Relaxed structures from a DFT study of the gas-phase addition MoO2Cl2 + NH3 → MoO(NH2)(OH)Cl2

They can include metastable forms and fragments. Learned potentials proposed many of the starting structures.

A free molecule (2 Cl, 3 H, 1 Mo, 1 N and 2 O atoms, singlet), relaxed in ωB97X-D3(BJ):
9
pbc="F F F"
Mo -0.309 0.214 0.284
Cl -1.634 1.629 -0.904
Cl 2.027 -0.302 0.31
N -0.211 -1.144 -1.055
H 0.585 -1.366 -1.635
H -0.889 -1.898 -1.026
O 0.384 1.613 1.31
H 1.327 1.818 1.363
O -1.28 -0.563 1.354

The reactants' complex (2 Cl, 3 H, 1 Mo, 1 N and 2 O atoms, singlet), relaxed in ωB97X-D3(BJ):
9
pbc="F F F"
Mo -0.329 0.705 0.619
Cl -1.708 2.14 1.722
Cl -2.129 -0.134 -0.613
O 0.807 1.716 -0.064
O 0.378 -0.168 1.852
N 0.635 -0.881 -0.723
H 0.489 -0.657 -1.703
H 1.634 -0.929 -0.541
H 0.224 -1.793 -0.549
